Relaxed structures from a DFT study of EtSH adsorbed on hydroxylated hexagonal La2O3(0001), with 10.0 OH per nm²

They can include metastable forms and reference structures, such as a clean host or a free molecule. Learned potentials proposed many of the starting structures, and made any amorphous part.

A slab (C2H18La36O60S), relaxed in r2SCAN+rVV10 with the first 45 atoms held:
117
Lattice="11.7859 0 0 -5.893 10.2069 0 0 0 33" pbc="T T F"
O 1.963 1.134 5
O 5.891 1.134 5
O 9.82 1.134 5
O -0.001 4.536 5
O 3.927 4.536 5
O 7.856 4.536 5
O -1.966 7.938 5
O 1.963 7.938 5
O 5.891 7.938 5
La -0.001 2.267 5.603
La 3.928 2.267 5.603
La 7.856 2.267 5.603
La -1.965 5.67 5.603
La 1.963 5.67 5.603
La 5.892 5.67 5.603
La -3.93 9.072 5.603
La -0.001 9.072 5.603
La 3.928 9.072 5.603
O 3.926 0 7.106
O 7.855 0 7.106
O 11.784 0 7.106
O 1.962 3.402 7.106
O 5.891 3.402 7.106
O 9.82 3.402 7.106
O -0.002 6.805 7.106
O 3.926 6.805 7.106
O 7.855 6.805 7.106
La 1.96 1.131 8.585
La 5.888 1.131 8.585
La 9.817 1.131 8.585
La -0.005 4.533 8.585
La 3.924 4.533 8.585
La 7.853 4.533 8.585
La -1.969 7.936 8.585
La 1.96 7.936 8.585
La 5.888 7.936 8.585
O -0.004 2.265 9.241
O 3.924 2.265 9.241
O 7.853 2.265 9.241
O -1.968 5.668 9.241
O 1.96 5.668 9.241
O 5.889 5.668 9.241
O -3.933 9.07 9.241
O -0.004 9.07 9.241
O 3.924 9.07 9.241
O 5.875 1.046 11.017
O 1.892 1.155 11.039
O 9.892 1.182 11.044
O 5.884 7.932 10.964
O 3.968 4.574 11.104
O 7.78 4.575 11.075
O -1.912 7.876 11.113
O 1.945 7.905 11.129
O -0.001 4.564 11.26
La 3.899 2.221 11.677
La 7.849 2.223 11.678
La 5.887 5.779 11.736
La -3.955 9.066 11.743
La 0.001 9.067 11.656
La 3.988 9.115 11.744
La 0.003 2.252 11.793
La -2.067 5.635 11.751
La 2.043 5.643 11.766
O 5.847 2.8 13.191
O 6.063 9.867 13.243
O 2.462 3.186 13.32
O 9.163 3.271 13.339
O -4.046 7.098 13.287
O 4.04 7.316 13.33
O 3.647 0.128 13.398
O 8.139 0.259 13.386
H 5.863 3.667 13.675
O 0.053 8.656 13.996
O -1.657 5.858 14.134
O 1.746 5.807 14.163
O -0.128 2.358 14.332
O 5.825 5.184 14.262
La 5.868 0.776 14.707
La 1.895 1.261 14.679
La 5.904 7.82 14.742
La 8.064 4.744 14.794
La 9.604 1.435 14.858
La 3.671 4.559 14.907
La 2.118 8.006 14.91
La -1.971 8.007 14.955
La 0.003 4.619 15.17
O 4.09 2.179 15.656
O 7.312 2.538 15.77
O 4.378 9.478 15.771
O -4.052 9.389 15.893
O 3.893 6.657 16.217
O 7.903 6.676 16.314
O 0.068 6.887 16.291
O 1.817 3.527 16.409
O -1.939 3.621 16.365
O 1.693 10.01 16.371
H 7.499 2.032 16.572
H 4.004 2.293 16.607
H 3.944 9.37 16.625
O -1.089 9.68 16.565
H -4.066 8.866 16.7
H 6.218 3.734 16.863
H -1.866 10.111 16.934
H 0.96 9.837 16.981
H -0.025 7.31 17.149
H 7.814 6.455 17.246
H 3.957 6.609 17.175
H 9.552 3.638 17.278
H 1.988 3.47 17.352
S 5.535 4.206 17.948
H 5.418 1.808 18.187
H 7.826 2.358 18.679
C 5.684 2.626 18.863
C 7.062 2.403 19.459
H 4.924 2.669 19.645
H 7.091 1.455 20.002
H 7.329 3.208 20.144

A slab (C2H18La36O60S), relaxed in r2SCAN+rVV10 with the first 45 atoms held:
117
Lattice="11.7859 0 0 -5.893 10.2069 0 0 0 33" pbc="T T F"
O 1.963 1.134 5
O 5.891 1.134 5
O 9.82 1.134 5
O -0.001 4.536 5
O 3.927 4.536 5
O 7.856 4.536 5
O -1.966 7.938 5
O 1.963 7.938 5
O 5.891 7.938 5
La -0.001 2.267 5.603
La 3.928 2.267 5.603
La 7.856 2.267 5.603
La -1.965 5.67 5.603
La 1.963 5.67 5.603
La 5.892 5.67 5.603
La -3.93 9.072 5.603
La -0.001 9.072 5.603
La 3.928 9.072 5.603
O 3.926 0 7.106
O 7.855 0 7.106
O 11.784 0 7.106
O 1.962 3.402 7.106
O 5.891 3.402 7.106
O 9.82 3.402 7.106
O -0.002 6.805 7.106
O 3.926 6.805 7.106
O 7.855 6.805 7.106
La 1.96 1.131 8.585
La 5.888 1.131 8.585
La 9.817 1.131 8.585
La -0.005 4.533 8.585
La 3.924 4.533 8.585
La 7.853 4.533 8.585
La -1.969 7.936 8.585
La 1.96 7.936 8.585
La 5.888 7.936 8.585
O -0.004 2.265 9.241
O 3.924 2.265 9.241
O 7.853 2.265 9.241
O -1.968 5.668 9.241
O 1.96 5.668 9.241
O 5.889 5.668 9.241
O -3.933 9.07 9.241
O -0.004 9.07 9.241
O 3.924 9.07 9.241
O 5.878 1.046 11.013
O 1.894 1.163 11.046
O 9.888 1.18 11.04
O 5.888 7.934 10.962
O 3.978 4.569 11.096
O 7.78 4.577 11.084
O -1.921 7.88 11.119
O 1.938 7.899 11.136
O 0.001 4.568 11.261
La 3.911 2.219 11.682
La 7.849 2.221 11.676
La 5.884 5.784 11.741
La -0.003 9.068 11.657
La 3.987 9.111 11.739
La -0.004 2.252 11.787
La -2.065 5.634 11.754
La 2.053 5.637 11.763
La -3.964 9.076 11.751
O 5.869 2.781 13.208
O 6.013 9.873 13.245
O 2.523 3.196 13.346
O 9.189 3.258 13.322
O -4.055 7.139 13.307
O 4.043 7.298 13.313
O 3.63 0.138 13.415
O 8.142 0.223 13.387
H 5.859 3.651 13.683
O 0.022 8.656 13.992
O -1.686 5.848 14.141
O 1.742 5.801 14.154
O -0.087 2.377 14.302
O 5.825 5.187 14.261
La 5.894 0.767 14.749
La 1.93 1.298 14.7
La 5.891 7.832 14.748
La 9.654 1.411 14.819
La 8.055 4.702 14.803
La 3.681 4.573 14.929
La -2.004 8.005 14.946
La 2.104 8.005 14.864
La -0.003 4.63 15.166
O 4.136 2.198 15.708
O 7.403 2.483 15.718
O 4.379 9.485 15.817
O -4.069 9.377 15.887
O 3.873 6.682 16.218
O 7.825 6.578 16.348
O 0.038 6.879 16.285
O 1.793 3.495 16.395
O -1.91 3.587 16.364
O 1.688 9.912 16.394
H 7.609 2.154 16.6
H 3.827 9.419 16.607
O -1.105 9.652 16.573
H 4.083 2.31 16.662
H -4.139 9.034 16.782
H 0.948 9.75 16.997
H -1.84 10.129 16.968
H -0.034 7.356 17.117
H 5.943 5.099 17.223
H 3.844 6.862 17.162
H 2.029 3.468 17.325
H 9.724 3.534 17.31
H 7.924 6.65 17.3
H 6.02 2.431 17.945
S 5.016 4.612 18.076
H 7.925 4.061 18.308
C 5.99 3.208 18.711
C 7.386 3.612 19.145
H 7.949 2.739 19.488
H 5.41 2.823 19.553
H 7.352 4.344 19.953

A slab (C2H18La36O60S), relaxed in r2SCAN+rVV10 with the first 45 atoms held:
117
Lattice="11.7859 0 0 -5.893 10.2069 0 0 0 33" pbc="T T F"
O 1.963 1.134 5
O 5.891 1.134 5
O 9.82 1.134 5
O -0.001 4.536 5
O 3.927 4.536 5
O 7.856 4.536 5
O -1.966 7.938 5
O 1.963 7.938 5
O 5.891 7.938 5
La -0.001 2.267 5.603
La 3.928 2.267 5.603
La 7.856 2.267 5.603
La -1.965 5.67 5.603
La 1.963 5.67 5.603
La 5.892 5.67 5.603
La -3.93 9.072 5.603
La -0.001 9.072 5.603
La 3.928 9.072 5.603
O 3.926 0 7.106
O 7.855 0 7.106
O 11.784 0 7.106
O 1.962 3.402 7.106
O 5.891 3.402 7.106
O 9.82 3.402 7.106
O -0.002 6.805 7.106
O 3.926 6.805 7.106
O 7.855 6.805 7.106
La 1.96 1.131 8.585
La 5.888 1.131 8.585
La 9.817 1.131 8.585
La -0.005 4.533 8.585
La 3.924 4.533 8.585
La 7.853 4.533 8.585
La -1.969 7.936 8.585
La 1.96 7.936 8.585
La 5.888 7.936 8.585
O -0.004 2.265 9.241
O 3.924 2.265 9.241
O 7.853 2.265 9.241
O -1.968 5.668 9.241
O 1.96 5.668 9.241
O 5.889 5.668 9.241
O -3.933 9.07 9.241
O -0.004 9.07 9.241
O 3.924 9.07 9.241
O 5.88 1.054 11.012
O 1.891 1.152 11.037
O 9.892 1.191 11.044
O 5.883 7.932 10.963
O 3.966 4.567 11.113
O 7.777 4.574 11.079
O -1.911 7.879 11.124
O 1.941 7.908 11.125
O 0.004 4.552 11.262
La 3.9 2.209 11.683
La 7.853 2.226 11.688
La -2.06 5.628 11.744
La 5.885 5.779 11.731
La -3.962 9.07 11.745
La 0.002 9.078 11.654
La 3.987 9.125 11.741
La 0.007 2.239 11.816
La 2.041 5.648 11.751
O 5.836 2.785 13.214
O 6.036 9.868 13.223
O 2.468 3.142 13.338
O 9.178 3.276 13.349
O -4.048 7.114 13.3
O 4.025 7.321 13.32
O 3.643 0.127 13.417
O 8.149 0.275 13.394
H 5.87 3.659 13.681
O 0.071 8.683 13.987
O 1.753 5.785 14.142
O -1.644 5.87 14.103
O 5.823 5.2 14.237
O -0.116 2.332 14.386
La 1.921 1.263 14.731
La 5.877 7.825 14.724
La 5.897 0.789 14.765
La 8.06 4.768 14.794
La 9.591 1.439 14.883
La 3.675 4.543 14.887
La -1.967 8.026 14.893
La 2.114 7.984 14.89
La 0.001 4.628 15.163
O 4.144 2.232 15.74
O 7.372 2.546 15.723
O 4.383 9.472 15.814
O -4.09 9.335 15.864
O 3.909 6.61 16.217
O 0.092 6.889 16.26
O 1.824 3.573 16.392
O -1.958 3.724 16.383
O -3.828 6.697 16.351
O 1.74 9.944 16.388
O -1.081 9.648 16.549
H -4.014 8.659 16.552
H 3.804 9.413 16.585
H 4.01 2.123 16.687
H 7.477 2.324 16.654
H 1.007 9.796 17.003
H -0.032 7.38 17.078
H -1.791 10 17.093
H 3.891 6.709 17.172
H 1.974 3.187 17.26
H 9.627 3.704 17.321
H -3.73 6.49 17.285
H -0.347 1.997 17.411
H -5.658 9.8 17.698
H 10.148 1.128 18.27
C -0.597 1.467 18.332
C 0.319 0.28 18.541
S 2.09 0.721 18.566
H -0.524 2.186 19.152
H 5.985 9.945 19.46
H 2.053 1.483 19.675

A slab (C2H18La36O60S), relaxed in r2SCAN+rVV10 with the first 45 atoms held:
117
Lattice="11.7859 0 0 -5.893 10.2069 0 0 0 33" pbc="T T F"
O 1.963 1.134 5
O 5.891 1.134 5
O 9.82 1.134 5
O -0.001 4.536 5
O 3.927 4.536 5
O 7.856 4.536 5
O -1.966 7.938 5
O 1.963 7.938 5
O 5.891 7.938 5
La -0.001 2.267 5.603
La 3.928 2.267 5.603
La 7.856 2.267 5.603
La -1.965 5.67 5.603
La 1.963 5.67 5.603
La 5.892 5.67 5.603
La -3.93 9.072 5.603
La -0.001 9.072 5.603
La 3.928 9.072 5.603
O 3.926 0 7.106
O 7.855 0 7.106
O 11.784 0 7.106
O 1.962 3.402 7.106
O 5.891 3.402 7.106
O 9.82 3.402 7.106
O -0.002 6.805 7.106
O 3.926 6.805 7.106
O 7.855 6.805 7.106
La 1.96 1.131 8.585
La 5.888 1.131 8.585
La 9.817 1.131 8.585
La -0.005 4.533 8.585
La 3.924 4.533 8.585
La 7.853 4.533 8.585
La -1.969 7.936 8.585
La 1.96 7.936 8.585
La 5.888 7.936 8.585
O -0.004 2.265 9.241
O 3.924 2.265 9.241
O 7.853 2.265 9.241
O -1.968 5.668 9.241
O 1.96 5.668 9.241
O 5.889 5.668 9.241
O -3.933 9.07 9.241
O -0.004 9.07 9.241
O 3.924 9.07 9.241
O 5.874 1.048 11.015
O 1.894 1.158 11.041
O 9.891 1.184 11.044
O 5.886 7.934 10.962
O 3.971 4.571 11.102
O 7.778 4.574 11.077
O -1.912 7.875 11.114
O 1.943 7.905 11.133
O -0.001 4.564 11.265
La 3.902 2.221 11.682
La 7.847 2.221 11.68
La 5.885 5.782 11.738
La -3.954 9.067 11.741
La -0.002 9.069 11.656
La 3.988 9.115 11.739
La 0.002 2.251 11.791
La -2.069 5.633 11.752
La 2.047 5.641 11.767
O 5.853 2.787 13.209
O 6.067 9.871 13.242
O 2.477 3.183 13.337
O 9.157 3.266 13.344
O -4.049 7.099 13.286
O 4.046 7.313 13.313
O 3.642 0.125 13.398
O 8.138 0.252 13.388
H 5.857 3.66 13.68
O 0.042 8.655 13.992
O -1.666 5.849 14.135
O 1.746 5.8 14.159
O -0.124 2.358 14.33
O 5.819 5.18 14.261
La 5.874 0.77 14.727
La 1.897 1.254 14.672
La 5.901 7.824 14.737
La 8.055 4.734 14.801
La 9.607 1.431 14.86
La 3.675 4.562 14.93
La 2.116 8.004 14.887
La -1.977 8.001 14.951
La 0.001 4.618 15.163
O 4.103 2.181 15.677
O 7.318 2.528 15.796
O 4.404 9.496 15.774
O -4.045 9.387 15.895
O 3.869 6.701 16.189
O 7.887 6.668 16.317
O 0.058 6.877 16.285
O 1.832 3.53 16.434
O -1.933 3.614 16.367
O 1.697 9.969 16.364
H 7.542 2.089 16.625
H 3.937 2.222 16.623
H 3.948 9.354 16.611
O -1.087 9.66 16.57
H -4.072 8.862 16.701
H 6.107 3.584 16.951
H 0.97 9.78 16.975
H -1.855 10.086 16.962
H 3.994 6.587 17.134
H -0.03 7.318 17.135
H 9.547 3.624 17.277
H 7.824 6.464 17.255
H 1.855 3.507 17.394
S 5.546 4.372 17.919
H 6.092 1.355 18.205
H 4.008 2.649 18.64
C 4.97 3.02 19.006
C 5.965 1.886 19.15
H 6.937 2.258 19.478
H 5.608 1.158 19.882
H 4.777 3.504 19.965

A slab (C2H18La36O60S), relaxed in r2SCAN+rVV10 with the first 45 atoms held:
117
Lattice="11.7859 0 0 -5.893 10.2069 0 0 0 33" pbc="T T F"
O 1.963 1.134 5
O 5.891 1.134 5
O 9.82 1.134 5
O -0.001 4.536 5
O 3.927 4.536 5
O 7.856 4.536 5
O -1.966 7.938 5
O 1.963 7.938 5
O 5.891 7.938 5
La -0.001 2.267 5.603
La 3.928 2.267 5.603
La 7.856 2.267 5.603
La -1.965 5.67 5.603
La 1.963 5.67 5.603
La 5.892 5.67 5.603
La -3.93 9.072 5.603
La -0.001 9.072 5.603
La 3.928 9.072 5.603
O 3.926 0 7.106
O 7.855 0 7.106
O 11.784 0 7.106
O 1.962 3.402 7.106
O 5.891 3.402 7.106
O 9.82 3.402 7.106
O -0.002 6.805 7.106
O 3.926 6.805 7.106
O 7.855 6.805 7.106
La 1.96 1.131 8.585
La 5.888 1.131 8.585
La 9.817 1.131 8.585
La -0.005 4.533 8.585
La 3.924 4.533 8.585
La 7.853 4.533 8.585
La -1.969 7.936 8.585
La 1.96 7.936 8.585
La 5.888 7.936 8.585
O -0.004 2.265 9.241
O 3.924 2.265 9.241
O 7.853 2.265 9.241
O -1.968 5.668 9.241
O 1.96 5.668 9.241
O 5.889 5.668 9.241
O -3.933 9.07 9.241
O -0.004 9.07 9.241
O 3.924 9.07 9.241
O 5.884 1.044 11.025
O 1.894 1.163 11.037
O 9.884 1.171 11.047
O 5.884 7.934 10.959
O 3.978 4.572 11.094
O 7.779 4.575 11.076
O -1.918 7.886 11.124
O 1.936 7.908 11.142
O 0.001 4.555 11.252
La 3.905 2.221 11.667
La 7.864 2.229 11.688
La -2.06 5.625 11.749
La 2.043 5.638 11.742
La 5.888 5.781 11.732
La -3.973 9.083 11.746
La -0.005 9.067 11.662
La -0.005 2.238 11.811
La 3.998 9.111 11.752
O 5.853 2.816 13.194
O 6 9.881 13.197
O 2.497 3.192 13.32
O 9.222 3.285 13.307
O -4.049 7.17 13.308
O 4.045 7.267 13.312
O 3.67 0.189 13.422
O 8.093 0.288 13.468
H 5.881 3.689 13.671
O 0.034 8.701 14.03
O 1.737 5.82 14.12
O -1.661 5.89 14.104
O 5.857 5.2 14.241
O -0.059 2.357 14.354
La 5.879 0.821 14.678
La 1.967 1.329 14.735
La 5.894 7.811 14.742
La 8.083 4.718 14.819
La 9.681 1.449 14.891
La 3.691 4.598 14.855
La -2.014 8.017 14.929
La 2.102 7.965 14.89
La -0.009 4.64 15.161
O 4.197 2.287 15.715
O 7.431 2.424 15.733
O 4.156 9.342 15.675
O -4.156 9.409 15.864
O -1.957 3.824 16.332
O 3.882 6.559 16.253
O 7.914 6.7 16.289
O 0.053 6.886 16.258
O 1.859 3.555 16.367
H 4.02 9.548 16.614
O -1.165 9.701 16.578
H 4.113 2.297 16.673
H 7.556 2.405 16.691
H -4.103 8.929 16.697
O 1.341 9.625 16.71
H 0.374 9.611 16.991
H 9.717 3.301 17.146
H -1.808 10.141 17.138
H 8.011 6.478 17.22
H 3.865 6.746 17.195
H 0.029 7.194 17.168
H 1.914 3.461 17.322
H 1.917 10.132 17.346
H 0.442 1.009 17.505
S 9.29 1.223 18.049
C 0.238 1.211 18.56
H 0.18 2.294 18.691
H 4.884 9.681 18.824
C 10.718 0.556 18.976
H 1.08 0.83 19.149
H 10.534 0.717 20.04
